Relaxed point defects in InGa2N3 (P63mc)

Each is one defect in a periodic cell, named by the atoms that it adds and removes. Nearby atoms may have rearranged, and its site needn't be the most stable one. Unless it was free, the lattice is the bulk crystal's, which may come from another functional.

One Ga vacancy (Ga35In18N54, net moment 1 μB), relaxed in r2SCAN:
107
Lattice="-9.891 0 0 4.9455 -8.5658 0 0 0 16.2329" pbc="T T T"
In -4.947 -0.95 0.001
N -4.974 -6.645 2.149
N -1.661 -6.661 2.172
N 1.631 -6.65 2.156
N -6.613 -3.797 2.156
N -3.289 -3.803 2.157
N -0.005 -3.803 2.172
N -4.946 -0.95 2.186
N -1.647 -0.959 2.157
N -8.25 -0.941 2.172
Ga -3.337 -7.59 2.615
Ga 0.005 -7.61 2.776
Ga 3.284 -7.614 2.816
Ga 1.647 -4.757 2.775
Ga -4.952 -4.747 2.816
Ga -1.66 -4.746 2.765
Ga -6.594 -1.909 2.776
Ga -3.287 -1.908 2.798
Ga -0.016 -1.899 2.765
N 3.133 -7.723 4.68
N -3.357 -7.579 4.683
N -0.012 -7.611 4.731
N 1.647 -4.757 4.73
N -1.647 -4.749 4.725
N -4.933 -4.561 4.68
N -6.603 -1.894 4.731
N -3.287 -1.908 4.748
N -0.007 -1.909 4.725
N -4.259 -7.058 5.294
Ga 1.711 -6.673 5.327
Ga -6.553 -3.855 5.327
Ga -3.337 -3.799 5.338
Ga 0.007 -3.81 5.323
Ga -4.933 -0.958 5.33
Ga -1.674 -0.92 5.338
Ga -1.443 -6.547 5.411
Ga -8.239 -1.187 5.411
N -1.699 -6.675 7.279
N 1.685 -6.67 7.269
N -6.568 -3.833 7.269
N -3.341 -3.847 7.28
N -0.01 -3.8 7.25
N -8.256 -0.901 7.279
N -4.951 -0.948 7.251
N -1.635 -0.893 7.28
In -3.494 -7.499 8.03
In 0.007 -7.62 8.126
In 3.451 -7.506 8.052
In -4.961 -4.945 8.052
In 1.643 -4.755 8.119
In -1.66 -4.746 8.139
In -6.585 -1.905 8.126
In -3.298 -1.902 8.104
In -0.016 -1.899 8.139
N -3.309 -7.607 10.252
N -0.009 -7.609 10.285
N 3.291 -7.607 10.269
N -4.954 -4.756 10.269
N -1.653 -4.754 10.294
N 1.639 -4.752 10.285
N -6.603 -1.898 10.285
N -3.304 -1.899 10.277
N -0.006 -1.901 10.294
Ga -4.954 -6.656 10.894
Ga -1.668 -6.667 10.882
Ga 1.65 -6.662 10.882
Ga -6.592 -3.808 10.882
Ga -3.318 -3.804 10.881
Ga -0.004 -3.804 10.901
Ga -8.248 -0.932 10.882
Ga -4.95 -0.948 10.89
Ga -1.661 -0.934 10.881
N -4.953 -6.657 12.842
N -1.659 -6.66 12.833
N 1.639 -6.658 12.831
N -6.602 -3.8 12.831
N -3.305 -3.801 12.83
N -0.007 -3.802 12.84
N -8.249 -0.943 12.833
N -4.952 -0.947 12.833
N -1.657 -0.947 12.83
Ga -3.307 -7.608 13.442
Ga -0.007 -7.61 13.437
Ga 3.286 -7.611 13.435
Ga -1.658 -4.753 13.434
Ga 1.642 -4.755 13.437
Ga -4.953 -4.75 13.435
Ga -6.6 -1.898 13.437
Ga -3.304 -1.899 13.438
Ga -0.009 -1.897 13.434
N -3.31 -7.606 15.372
N -0.006 -7.616 15.362
N 3.281 -7.615 15.356
N -1.655 -4.75 15.358
N 1.641 -4.754 15.359
N -4.952 -4.743 15.356
N -6.595 -1.896 15.362
N -3.305 -1.898 15.36
N -0.01 -1.901 15.358
In -1.65 -6.653 16.206
In 1.64 -6.656 16.222
In -4.972 -6.646 16.205
In -6.603 -3.802 16.222
In -3.303 -3.8 16.224
In -0.006 -3.803 16.223
In -8.251 -0.954 16.206
In -1.657 -0.949 16.224
